Relaxed structures from a DFT study of the I2 stacking fault on (0001) in a random wurtzite Al0.667In0.333N alloy

They can include metastable forms and reference structures, such as a clean host or a free molecule. Learned potentials proposed many of the starting structures, and made any amorphous part.

The alloy (Al48In24N72), relaxed in r2SCAN:
144
Lattice="9.7423 -5.6247 0 0 11.2494 0 0 1.8749 15.7409" pbc="T T T"
Al 8.098 0.905 0.236
Al 3.252 3.724 0.228
Al 6.455 3.792 0.245
Al 9.718 -1.884 0.304
Al 4.933 0.986 0.323
In 1.636 1.069 0.338
In 9.568 3.704 0.336
In 1.616 6.447 0.317
Al 4.891 6.538 0.338
In 3.377 9.305 0.297
Al 6.558 -1.861 0.369
Al 8.025 6.577 0.37
N 8.307 1.005 2.13
N 6.654 3.889 2.118
N 0.132 3.693 2.206
N 3.089 3.679 2.155
N 6.401 -1.921 2.27
N 4.721 0.852 2.253
N 8.118 6.574 2.309
N 4.841 6.731 2.26
N 3.356 9.251 2.419
N 1.567 1.084 2.459
N 9.574 3.658 2.464
N 1.635 6.546 2.458
In 4.842 4.689 2.843
Al 9.698 -3.696 2.916
Al 4.855 -1.013 2.93
Al 3.2 1.894 2.869
In 6.538 1.917 2.893
Al 1.599 4.664 2.918
Al 6.499 7.519 2.882
In 8.159 -0.935 2.959
Al 8.115 4.743 2.973
Al 0.019 7.484 2.997
Al 3.231 7.477 2.983
In 1.614 10.286 2.988
N 3.256 1.895 4.715
N 9.6 -3.601 4.824
N 1.462 4.776 4.83
N 6.66 7.57 4.813
N 4.859 -1.17 4.863
N 9.737 1.884 4.922
N 5.05 4.598 4.935
N 8.166 4.743 4.92
N 3.076 7.5 4.872
N 8.117 -0.864 5.118
N 6.703 1.996 5.053
N 1.596 10.127 5.115
Al 6.533 -1.901 5.481
Al 9.736 -1.841 5.544
In 4.913 0.888 5.512
Al 1.549 6.57 5.533
Al 8.17 6.603 5.492
In 1.574 0.948 5.576
Al 8.205 1.001 5.591
Al 9.702 3.709 5.583
In 3.218 3.794 5.623
Al 6.6 3.828 5.59
In 4.886 6.61 5.554
Al 3.196 9.258 5.564
N 6.52 -1.926 7.345
N 0.251 3.647 7.439
N 8.355 6.522 7.431
N 8.283 1.101 7.459
N 9.699 3.745 7.53
N 6.476 4.023 7.487
N 1.593 6.517 7.5
N 3.076 9.196 7.479
N 4.677 1.015 7.62
N 1.681 0.881 7.733
N 4.652 6.468 7.668
N 3.249 3.753 7.758
In 8.231 -0.916 8.094
Al 0.127 1.872 8.136
Al 8.138 4.734 8.097
Al 0.077 7.542 8.14
Al 1.586 10.231 8.109
In 4.813 -1.029 8.195
In 6.48 1.98 8.178
Al 1.659 4.708 8.205
Al 3.136 7.433 8.206
In 6.514 7.373 8.182
Al 3.193 1.92 8.286
Al 4.833 4.7 8.259
N 0.196 2.022 10.03
N 7.899 4.785 10
N 1.641 10.092 10.016
N 0.152 7.467 10.059
N 8.188 -0.705 10.235
N 3.259 2.049 10.179
N 4.829 4.697 10.194
N 1.632 4.768 10.154
N 3.225 7.468 10.159
N 5.107 -1.12 10.331
N 6.281 1.795 10.312
N 6.335 7.372 10.304
In 9.721 5.624 10.733
In 8.105 -2.78 10.764
In 3.303 -0.024 10.767
In 8.105 2.793 10.823
Al 1.695 2.945 10.757
Al 4.828 2.896 10.839
Al 3.241 5.644 10.803
Al 0.07 5.719 10.781
Al 1.657 8.37 10.788
Al 6.556 0.002 10.854
Al 6.392 5.584 10.857
Al 4.816 8.324 10.85
N 6.732 0.047 12.729
N 1.815 2.944 12.665
N 4.906 3.042 12.737
N 0.023 5.867 12.694
N 4.699 8.263 12.742
N 8.14 -3.024 12.847
N 6.432 5.599 12.82
N 3.231 5.657 12.755
N 1.584 8.423 12.76
N 3.292 -0.215 12.894
N 9.531 5.484 12.887
N 8.064 2.823 12.979
In 1.575 0.933 13.394
In 4.968 1.018 13.412
Al 9.7 3.676 13.424
In 0.005 3.842 13.411
Al 3.326 3.85 13.387
Al 4.819 6.512 13.443
Al 1.639 6.571 13.376
Al 3.216 9.232 13.403
In 6.425 -1.933 13.476
Al 8.18 0.987 13.477
Al 6.49 3.803 13.49
Al 8.012 6.488 13.455
N 9.621 3.612 15.281
N 3.449 3.823 15.307
N 1.609 6.303 15.281
N 7.899 6.694 15.339
N 3.394 9.195 15.276
N 8.139 0.918 15.433
N 6.508 3.793 15.443
N 4.841 6.562 15.416
N 9.518 -1.796 15.53
N 1.605 0.932 15.502
N 5.11 1.068 15.533
N 6.45 -1.842 15.627

The alloy (Al48In24N72), relaxed in r2SCAN:
144
Lattice="9.7423 -5.6247 0 0 11.2494 0 1.6237 -0.9375 15.7421" pbc="T T T"
Al 8.099 0.905 0.236
Al 3.25 3.725 0.228
Al 6.46 3.8 0.241
Al 9.712 -1.887 0.304
Al 4.936 0.985 0.319
In 1.63 1.067 0.332
In 9.565 3.704 0.33
In 1.618 6.445 0.324
Al 4.898 6.534 0.336
In 3.384 9.291 0.296
Al 6.557 -1.864 0.368
Al 8.023 6.581 0.372
N 8.309 1.003 2.129
N 6.659 3.894 2.112
N 9.871 -1.932 2.204
N 4.725 0.851 2.247
N 3.089 3.685 2.156
N 8.118 -4.673 2.308
N 6.398 -1.925 2.268
N 4.845 6.731 2.26
N 3.359 9.247 2.421
N 1.566 1.087 2.454
N 9.577 3.658 2.461
N 1.636 6.547 2.465
In 4.846 4.689 2.842
Al 6.501 -3.73 2.886
Al 9.697 -3.694 2.915
Al 4.855 -1.01 2.928
Al 3.202 1.895 2.859
In 6.539 1.92 2.883
Al 1.597 4.663 2.919
In 8.155 -0.938 2.957
Al 9.76 1.861 2.998
Al 8.12 4.743 2.972
Al 3.235 7.474 2.991
In 1.617 10.288 2.982
N 3.262 1.896 4.702
N 6.668 -3.679 4.816
N 9.596 -3.596 4.822
N 1.458 4.775 4.835
N 4.854 -1.158 4.86
N 9.731 1.886 4.928
N 5.059 4.597 4.933
N 8.176 4.741 4.916
N 3.08 7.494 4.885
N 6.708 2 5.038
N 8.103 -0.872 5.113
N 1.605 10.139 5.111
Al 8.18 -4.656 5.494
Al 6.515 -1.901 5.483
Al 9.722 -1.835 5.544
In 4.922 0.906 5.515
Al 1.538 6.569 5.533
In 1.574 0.967 5.567
Al 8.193 0.989 5.582
Al 9.717 3.718 5.584
In 3.225 3.789 5.613
Al 6.612 3.826 5.587
In 4.903 6.607 5.557
Al 3.2 9.263 5.561
N 6.457 -1.931 7.348
N 8.381 -4.758 7.432
N 9.962 -1.958 7.44
N 8.251 1.059 7.445
N 9.739 3.759 7.537
N 6.5 4.023 7.483
N 1.562 6.52 7.506
N 3.077 9.199 7.478
N 4.693 1.071 7.619
N 1.672 0.939 7.718
N 3.26 3.754 7.746
N 4.699 6.467 7.676
Al 9.846 -3.722 8.147
In 8.17 -0.952 8.12
Al 9.752 1.926 8.12
Al 8.162 4.695 8.119
Al 3.142 7.404 8.147
Al 1.632 10.297 8.103
In 4.774 -0.966 8.197
In 6.506 2 8.223
Al 1.665 4.695 8.177
In 6.576 7.373 8.185
Al 3.195 1.929 8.313
Al 4.851 4.685 8.252
N 1.851 -0.834 10.012
N 9.512 1.967 10.017
N 7.966 4.575 10.047
N 3.226 7.286 10.047
N 9.791 -3.511 10.056
N 1.736 4.659 10.088
N 3.248 1.942 10.237
N 4.873 4.644 10.189
N 7.889 -1.022 10.266
N 4.891 -0.786 10.331
N 6.742 7.32 10.326
N 6.437 1.911 10.369
In 9.728 -5.589 10.651
Al 8.194 -2.811 10.817
In 9.697 -0.012 10.834
Al 3.308 0.113 10.806
Al 8.027 2.828 10.837
Al 1.654 2.897 10.772
Al 3.27 5.546 10.791
Al 6.479 5.498 10.807
In 1.581 8.437 10.772
In 4.928 8.362 10.794
Al 6.466 0.081 10.888
Al 4.842 2.836 10.879
N 8.37 -2.765 12.694
N 3.43 0.122 12.71
N 1.624 3.044 12.686
N 6.349 5.439 12.708
N 6.542 0.224 12.779
N 4.842 2.847 12.809
N 8.066 2.816 12.806
N 9.753 5.413 12.753
N 3.207 5.598 12.764
N 4.928 8.198 12.917
N 1.415 8.297 12.916
N 9.683 0.015 12.987
In 6.603 -1.808 13.412
In 1.608 1.017 13.4
Al 4.949 1.032 13.413
Al 3.243 3.748 13.389
Al 6.447 3.701 13.447
Al 9.641 3.695 13.443
Al 4.853 6.393 13.398
Al 1.584 6.484 13.431
In 3.215 9.354 13.411
Al 9.798 -1.823 13.476
Al 8.121 1.009 13.495
In 8.061 6.505 13.454
N 11.248 0.796 15.287
N 5.073 1.009 15.326
N 3.221 3.489 15.291
N 9.526 3.897 15.327
N 5.024 6.365 15.273
N 9.757 -1.896 15.431
N 8.137 0.99 15.446
N 6.468 3.749 15.417
N 11.134 -4.611 15.521
N 6.736 -1.749 15.532
N 3.235 9.361 15.519
N 8.075 -4.654 15.61

The alloy (Al48In24N72), relaxed in r2SCAN:
144
Lattice="9.7423 -5.6247 0 0 11.2494 0 -1.6237 -0.9375 15.7441" pbc="T T T"
Al 8.094 0.903 0.235
Al 3.253 3.728 0.228
Al 6.452 3.8 0.245
In 3.386 -1.945 0.297
Al 4.931 0.99 0.321
In 1.641 1.069 0.331
Al -0.024 3.735 0.299
In 9.575 3.708 0.331
In 1.632 6.454 0.318
Al 4.896 6.541 0.34
Al 8.029 -4.673 0.373
Al 6.555 -1.863 0.371
N 8.304 1.004 2.133
N 6.655 3.892 2.119
N 4.72 0.852 2.25
N 0.133 3.691 2.198
N 3.093 3.68 2.156
N 8.117 -4.674 2.31
N 6.394 -1.922 2.27
N 4.843 6.73 2.265
N 3.355 -2.002 2.417
N 1.567 1.084 2.447
N 1.64 6.544 2.461
N -0.164 9.281 2.462
Al 6.5 -3.726 2.884
Al 4.849 -1.012 2.93
Al -0.042 1.93 2.908
Al 3.198 1.892 2.863
In 6.537 1.919 2.895
Al 1.598 4.66 2.914
In 4.845 4.686 2.852
In 1.617 -0.959 2.986
In 8.16 -0.941 2.952
Al 8.12 4.741 2.972
Al 0.021 7.481 2.995
Al 3.233 7.476 2.989
N 3.247 1.889 4.705
N 6.665 -3.665 4.815
N -0.143 2.027 4.809
N 1.456 4.768 4.829
N 4.841 -1.165 4.861
N 5.057 4.586 4.949
N 8.179 4.742 4.92
N -0.001 7.499 4.926
N 3.081 7.494 4.882
N 1.6 -1.111 5.109
N 8.113 -0.871 5.108
N 6.703 1.999 5.061
Al 8.177 -4.642 5.48
Al 6.516 -1.879 5.478
In 4.904 0.893 5.509
Al -0.015 3.776 5.547
Al 1.555 6.556 5.534
In 4.904 6.606 5.543
Al 3.181 -1.993 5.575
In 1.56 0.961 5.583
Al 8.201 0.986 5.583
In 3.21 3.781 5.614
Al 6.621 3.836 5.603
Al -0.019 9.325 5.581
N 6.464 -1.853 7.341
N 8.361 -4.718 7.407
N 8.271 1.068 7.447
N 0.229 3.63 7.447
N 3.031 -2.069 7.498
N 6.533 4.046 7.517
N 1.617 6.487 7.508
N 0.005 9.342 7.527
N 4.655 1.042 7.614
N 1.644 0.919 7.73
N 3.237 3.733 7.743
N 4.722 6.455 7.658
In 6.558 -3.804 8.15
Al 1.582 -0.958 8.142
In 8.218 -0.939 8.121
In 6.478 1.989 8.142
Al 8.236 4.745 8.085
Al 0.072 7.493 8.112
In 4.729 -0.994 8.198
Al 0.08 1.875 8.194
Al 1.645 4.671 8.209
Al 4.828 4.664 8.221
Al 3.193 7.394 8.179
Al 3.164 1.912 8.316
N 8.343 4.823 9.99
N 0.025 7.301 10.012
N 1.646 -0.775 10.074
N 0.003 1.958 10.148
N 4.712 4.563 10.125
N 3.447 7.338 10.11
N 3.167 1.909 10.232
N 1.6 4.674 10.152
N 6.567 -3.534 10.269
N 4.627 -1.047 10.329
N 8.255 -0.971 10.261
N 6.264 1.966 10.261
Al 0.094 0.122 10.712
In 6.482 5.608 10.716
In 1.71 8.426 10.726
Al 4.904 -2.847 10.826
Al 8.183 -2.747 10.842
Al 3.184 0.087 10.819
In 8.128 2.823 10.784
Al 1.592 2.855 10.818
Al 3.212 5.539 10.763
Al 0.047 5.583 10.822
In 6.429 -0.052 10.909
Al 4.726 2.817 10.885
N 0.211 0.119 12.629
N 5.096 -2.783 12.708
N 8.138 -2.597 12.744
N 3.279 0.235 12.724
N 3.097 5.47 12.677
N 4.784 2.816 12.842
N 1.593 2.863 12.766
N 6.518 5.392 12.808
N -0.028 5.621 12.787
N 7.925 2.672 12.933
N 1.693 8.224 12.855
N 6.425 -0.003 13.049
In 8.132 -4.633 13.401
In 3.354 -1.786 13.405
Al 1.702 1.047 13.377
Al 3.184 3.726 13.441
Al 0.007 3.763 13.399
Al 1.614 6.428 13.385
In -0.018 9.364 13.394
Al 6.543 -1.848 13.499
Al 8.077 0.858 13.452
Al 4.853 1.004 13.503
Al 6.389 3.672 13.463
In 4.818 6.492 13.472
N 8.003 0.796 15.306
N 1.826 1.016 15.301
N -0.014 3.497 15.297
N 6.276 3.886 15.345
N 1.787 6.388 15.261
N 6.509 -1.905 15.448
N 3.213 3.764 15.417
N 7.896 -4.618 15.522
N 3.489 -1.74 15.528
N 4.877 0.99 15.454
N -0.006 9.369 15.501
N 4.831 6.594 15.624

The alloy (Al48In24N72), relaxed in r2SCAN:
144
Lattice="9.7423 -5.6247 0 0 11.2494 0 1.6237 0.9375 15.7454" pbc="T T T"
Al 3.251 3.722 0.24
Al 9.719 -1.9 0.285
Al 8.081 0.892 0.268
In 1.636 1.045 0.308
Al 4.93 0.994 0.329
In 9.573 3.678 0.326
Al 6.473 3.815 0.256
In 1.615 6.445 0.289
Al 4.905 6.548 0.346
In 3.368 9.3 0.315
Al 6.554 -1.852 0.381
Al 8.042 6.586 0.378
N 8.308 1 2.148
N 6.668 3.902 2.125
N 9.876 -1.941 2.19
N 3.089 3.68 2.156
N 6.399 -1.913 2.28
N 4.725 0.859 2.257
N 8.127 6.58 2.309
N 4.847 6.738 2.266
N 1.569 1.078 2.438
N 1.638 6.545 2.444
N 3.353 9.253 2.427
N 9.583 3.652 2.459
In 4.843 4.691 2.835
Al 9.704 -3.697 2.911
Al 4.851 -1.005 2.933
Al 3.198 1.896 2.86
In 6.543 1.925 2.895
Al 1.6 4.659 2.907
Al 6.505 7.525 2.883
In 8.168 -0.944 2.963
Al 9.767 1.855 3.002
Al 8.13 4.748 2.973
Al 3.232 7.478 2.985
In 1.615 10.287 2.999
N 3.257 1.904 4.704
N 9.595 -3.6 4.818
N 1.465 4.764 4.823
N 6.666 7.576 4.812
N 4.845 -1.158 4.863
N 9.741 1.877 4.932
N 5.052 4.59 4.925
N 8.181 4.747 4.918
N 3.079 7.501 4.877
N 8.117 -0.871 5.118
N 6.72 1.996 5.056
N 1.602 10.134 5.127
Al 6.517 -1.89 5.47
Al 9.735 -1.844 5.547
In 4.919 0.906 5.502
Al 1.556 6.553 5.524
In 4.897 6.605 5.538
Al 8.17 6.605 5.499
In 1.572 0.966 5.562
Al 8.21 0.985 5.604
Al 9.713 3.706 5.589
In 3.224 3.792 5.635
Al 6.611 3.833 5.577
Al 3.195 9.259 5.583
N 6.461 -1.893 7.323
N 9.981 -1.989 7.442
N 8.289 1.055 7.486
N 9.72 3.732 7.535
N 6.495 4.038 7.46
N 1.606 6.477 7.474
N 8.336 6.52 7.452
N 3.063 9.196 7.521
N 4.695 1.078 7.603
N 4.678 6.46 7.646
N 1.669 0.928 7.703
N 3.265 3.75 7.784
In 8.197 -0.978 8.111
Al 9.847 1.88 8.118
Al 8.152 4.712 8.1
Al 1.581 10.294 8.106
Al 9.841 -3.752 8.16
In 4.785 -0.949 8.192
In 6.512 2.019 8.174
Al 1.658 4.674 8.212
Al 3.143 7.382 8.18
In 6.496 7.427 8.177
Al 3.192 1.913 8.3
Al 4.864 4.699 8.251
N 9.956 1.761 10.009
N 7.944 4.609 9.993
N 1.639 10.474 9.996
N 9.856 -3.632 10.072
N 3.226 7.259 10.097
N 3.229 1.91 10.21
N 1.63 4.65 10.151
N 4.883 4.682 10.178
N 8.095 -1.145 10.255
N 5.004 -0.779 10.316
N 6.37 2.003 10.305
N 6.269 7.593 10.291
Al 1.614 0.986 10.687
Al 3.278 3.762 10.745
Al 9.775 -1.854 10.765
In 8.154 0.932 10.818
Al 4.833 1.049 10.818
In 9.736 3.749 10.79
Al 6.449 3.8 10.843
Al 1.662 6.45 10.788
Al 4.819 6.491 10.819
In 8.104 6.594 10.795
In 3.253 9.292 10.771
Al 6.444 -1.867 10.855
N 1.39 0.845 12.585
N 6.299 -1.935 12.727
N 9.706 -1.649 12.653
N 4.836 1.166 12.703
N 3.421 3.834 12.666
N 1.659 6.505 12.747
N 6.562 3.789 12.798
N 4.871 6.484 12.773
N 8.34 1.114 12.947
N 8.061 6.386 12.912
N 3.211 9.101 12.911
N 9.766 3.752 12.959
In 3.194 -0.054 13.34
In 1.634 2.843 13.346
In 6.526 0.083 13.426
Al 4.951 2.916 13.376
Al 3.271 5.59 13.364
Al 9.677 5.6 13.441
Al 1.575 8.319 13.412
Al 4.855 8.297 13.397
In 8.096 -2.801 13.49
Al 9.812 0.06 13.467
Al 8.152 2.897 13.522
Al 6.452 5.591 13.475
N 11.204 2.641 15.271
N 5.071 2.89 15.306
N 3.231 5.359 15.277
N 9.562 5.779 15.334
N 5.039 8.264 15.272
N 9.76 -0.024 15.436
N 6.465 5.632 15.448
N 11.149 -2.751 15.484
N 8.131 2.875 15.476
N 3.227 11.218 15.459
N 8.094 -2.767 15.644
N 6.716 0.128 15.551

The alloy (Al48In24N72), relaxed in r2SCAN:
144
Lattice="9.7423 -5.6247 0 0 11.2494 0 -1.6237 0.9375 15.744" pbc="T T T"
Al 3.257 3.713 0.234
Al 6.454 3.801 0.234
Al 9.707 -1.887 0.314
Al 8.07 0.919 0.269
Al 4.934 0.986 0.304
In 1.637 1.053 0.319
In 9.558 3.734 0.323
In 1.567 6.452 0.297
Al 4.884 6.532 0.337
In 3.386 9.282 0.319
Al 6.542 -1.859 0.377
Al 8.018 6.582 0.383
N 8.3 1.009 2.148
N 6.66 3.895 2.107
N 4.725 0.854 2.24
N 0.126 3.692 2.21
N 3.094 3.676 2.152
N 8.114 -4.676 2.315
N 6.39 -1.92 2.276
N 4.837 6.731 2.261
N 1.567 1.081 2.447
N 3.354 9.25 2.432
N 1.625 6.548 2.45
N -0.167 9.288 2.457
In 4.843 4.688 2.837
Al 6.495 -3.729 2.885
Al 4.849 -1.009 2.935
Al -0.046 1.927 2.912
Al 3.201 1.893 2.855
In 6.533 1.926 2.896
Al 1.6 4.661 2.908
In 8.155 -0.938 2.959
Al 8.119 4.746 2.977
Al 0.017 7.489 3.001
Al 3.226 7.475 2.987
In 1.614 10.287 2.996
N 3.266 1.903 4.697
N 6.663 -3.673 4.816
N -0.147 2.021 4.822
N 1.471 4.764 4.822
N 4.848 -1.157 4.865
N 5.055 4.593 4.926
N 8.179 4.748 4.924
N -0.001 7.504 4.933
N 3.081 7.502 4.881
N 8.119 -0.873 5.113
N 6.724 1.999 5.052
N 1.601 10.134 5.128
Al 8.168 -4.642 5.503
Al 6.522 -1.888 5.474
In 4.925 0.906 5.499
Al -0.004 3.78 5.542
Al 1.558 6.553 5.52
In 4.897 6.605 5.548
In 1.58 0.969 5.556
Al 8.21 0.981 5.598
In 3.227 3.788 5.631
Al 6.611 3.833 5.58
Al -0.029 9.331 5.593
Al 3.195 9.262 5.585
N 6.474 -1.882 7.329
N 0.254 3.633 7.437
N 8.335 -4.721 7.462
N 8.29 1.04 7.476
N 6.494 4.039 7.461
N 1.612 6.475 7.47
N 3.064 9.208 7.528
N -0.022 9.355 7.546
N 4.714 1.082 7.593
N 1.693 0.937 7.698
N 4.679 6.464 7.661
N 3.274 3.748 7.773
In 8.222 -0.987 8.126
Al 8.147 4.717 8.098
Al 0.101 7.484 8.11
Al 1.58 10.313 8.11
In 4.796 -0.938 8.19
Al 0.118 1.871 8.155
In 6.528 2.018 8.172
Al 1.674 4.669 8.21
Al 3.138 7.392 8.179
In 6.488 7.446 8.191
Al 3.224 1.918 8.305
Al 4.861 4.695 8.254
N 1.613 -0.736 10.008
N 7.935 4.619 9.992
N 0.189 7.33 9.996
N 0.146 1.975 10.062
N 1.661 4.64 10.15
N 3.203 7.286 10.095
N 3.303 1.915 10.219
N 4.871 4.678 10.181
N 8.156 -1.192 10.271
N 5.019 -0.762 10.31
N 6.41 2.007 10.295
N 6.238 7.636 10.32
In 8.093 -4.629 10.74
Al 1.675 1.034 10.698
In -0.015 9.326 10.719
In 3.24 9.336 10.741
In 8.138 0.876 10.849
Al 0.104 3.725 10.787
Al 3.284 3.754 10.795
Al 6.437 3.802 10.838
Al 1.657 6.44 10.782
Al 4.787 6.495 10.795
Al 6.467 -1.815 10.873
Al 4.906 1.05 10.866
N 1.614 1.14 12.604
N 6.428 -1.635 12.744
N 0.19 3.815 12.7
N 4.784 6.371 12.711
N 1.623 6.47 12.744
N 5.075 1.114 12.779
N 3.311 3.758 12.757
N 6.508 3.775 12.787
N 7.917 6.486 12.846
N 3.017 9.293 12.847
N -0.045 9.104 12.869
N 8.168 0.887 12.993
In 8.122 -2.73 13.422
In 3.308 0.084 13.391
Al 8.049 2.746 13.419
Al 1.722 2.882 13.353
Al 4.916 2.888 13.436
Al 0.043 5.574 13.418
Al 3.211 5.57 13.414
Al 6.381 5.593 13.407
Al 1.57 8.27 13.411
In 0.009 11.184 13.376
Al 6.52 0.082 13.507
In 4.837 8.38 13.481
N 7.929 2.706 15.276
N 1.825 2.875 15.286
N -0.012 5.349 15.317
N 6.262 5.782 15.305
N 1.75 8.239 15.286
N 4.883 2.867 15.415
N 3.214 5.623 15.403
N 7.888 -2.738 15.546
N 6.488 -0.002 15.462
N 3.47 0.124 15.521
N 0.006 11.22 15.491
N 4.826 -2.78 15.637

The alloy (Al48In24N72), relaxed in r2SCAN:
144
Lattice="9.7423 -5.6247 0 0 11.2494 0 0 -1.8749 15.7456" pbc="T T T"
Al 3.25 3.732 0.242
In 3.379 -1.946 0.314
Al 9.722 -1.882 0.302
Al 8.099 0.919 0.269
In 1.638 1.028 0.322
Al 4.933 0.987 0.327
In 9.533 3.699 0.324
Al 6.446 3.815 0.253
In 1.618 6.457 0.284
Al 4.883 6.56 0.322
Al 8.019 -4.653 0.385
Al 6.561 -1.845 0.377
N 8.313 1.015 2.147
N 6.655 3.902 2.122
N 0.135 3.696 2.201
N 3.09 3.688 2.158
N 4.834 6.745 2.249
N 8.111 -4.669 2.315
N 6.401 -1.913 2.276
N 4.727 0.852 2.254
N 3.353 -1.994 2.427
N 1.568 1.077 2.45
N 1.637 6.554 2.442
N 9.569 3.661 2.459
In 4.838 4.704 2.838
Al 6.495 -3.722 2.883
Al 9.699 -3.695 2.906
Al 4.853 -1.008 2.933
Al 3.199 1.897 2.854
In 6.539 1.927 2.891
Al 1.601 4.667 2.91
In 1.609 -0.966 2.997
In 8.166 -0.933 2.957
Al 8.118 4.752 2.979
Al 0.025 7.491 3.003
Al 3.23 7.482 2.989
N 3.263 1.904 4.696
N 6.661 -3.675 4.815
N 9.593 -3.603 4.815
N 1.467 4.767 4.822
N 4.85 -1.163 4.861
N 5.052 4.599 4.928
N 8.177 4.749 4.928
N 0 7.505 4.934
N 3.081 7.503 4.883
N 6.721 1.997 5.049
N 1.6 -1.118 5.129
N 8.121 -0.873 5.109
Al 8.169 -4.64 5.504
Al 6.525 -1.89 5.471
Al 9.737 -1.849 5.542
In 4.922 0.9 5.492
Al 1.556 6.552 5.523
Al 3.199 -1.984 5.584
In 1.577 0.969 5.552
Al 8.208 0.98 5.596
Al 9.71 3.708 5.596
In 3.225 3.788 5.628
Al 6.606 3.83 5.578
In 4.897 6.608 5.556
N 6.487 -1.889 7.325
N 0.253 3.617 7.434
N 8.338 -4.72 7.465
N 3.074 -2.038 7.523
N 8.284 1.038 7.472
N 6.483 4.029 7.461
N 1.606 6.469 7.474
N 4.708 1.057 7.586
N 9.713 3.732 7.553
N 1.692 0.926 7.69
N 4.674 6.465 7.672
N 3.27 3.733 7.771
In 8.231 -0.989 8.125
Al 1.588 -0.942 8.103
Al 8.128 4.725 8.096
Al 0.092 7.483 8.107
In 6.493 -3.806 8.196
In 4.818 -0.953 8.207
Al 0.13 1.859 8.172
In 6.512 2 8.165
Al 1.666 4.648 8.207
Al 3.128 7.401 8.172
Al 3.223 1.898 8.299
Al 4.848 4.689 8.252
N 1.627 -0.756 9.999
N 7.883 4.651 9.992
N 0.17 7.34 9.994
N 0.185 1.946 10.089
N 1.643 4.606 10.143
N 3.171 7.311 10.085
N 3.309 1.88 10.209
N 4.837 4.676 10.18
N 6.243 -3.615 10.322
N 8.193 -1.181 10.262
N 5.086 -0.796 10.333
N 6.374 1.976 10.288
Al 1.714 0.987 10.735
In 9.69 3.734 10.665
Al 1.636 6.411 10.736
In 8.104 -4.602 10.765
In 3.27 -1.888 10.753
Al 0.094 3.691 10.826
Al 3.261 3.716 10.779
Al 6.395 3.772 10.808
Al 4.76 6.515 10.754
Al 6.551 -1.834 10.91
In 8.124 0.891 10.85
Al 4.886 1.001 10.896
N 4.637 6.492 12.641
N 1.803 1.005 12.667
N 6.419 3.604 12.722
N 3.255 3.68 12.737
N 1.574 6.298 12.666
N 6.71 -1.696 12.81
N 4.927 0.965 12.838
N 0.062 3.697 12.773
N 9.503 3.672 12.79
N 8.062 -4.446 12.872
N 3.208 -1.681 12.869
N 8.138 0.947 12.999
Al 3.196 5.495 13.323
In 4.953 -2.768 13.405
Al 9.715 -0.095 13.38
In 0.024 0.056 13.433
Al 3.327 0.097 13.421
Al 1.665 2.776 13.36
Al 4.835 2.793 13.431
Al 7.99 2.8 13.441
In 1.561 8.322 13.376
Al 8.186 -2.7 13.493
Al 6.524 0.066 13.512
In 6.412 5.609 13.475
N 9.604 -0.144 15.247
N 3.396 5.473 15.212
N 3.444 0.084 15.342
N 1.613 2.553 15.276
N 7.881 2.983 15.331
N 4.834 2.837 15.417
N 8.14 -2.797 15.455
N 5.105 -2.688 15.534
N 6.508 0.055 15.468
N 1.592 8.38 15.493
N 6.448 -5.573 15.632
N 9.526 -5.554 15.555
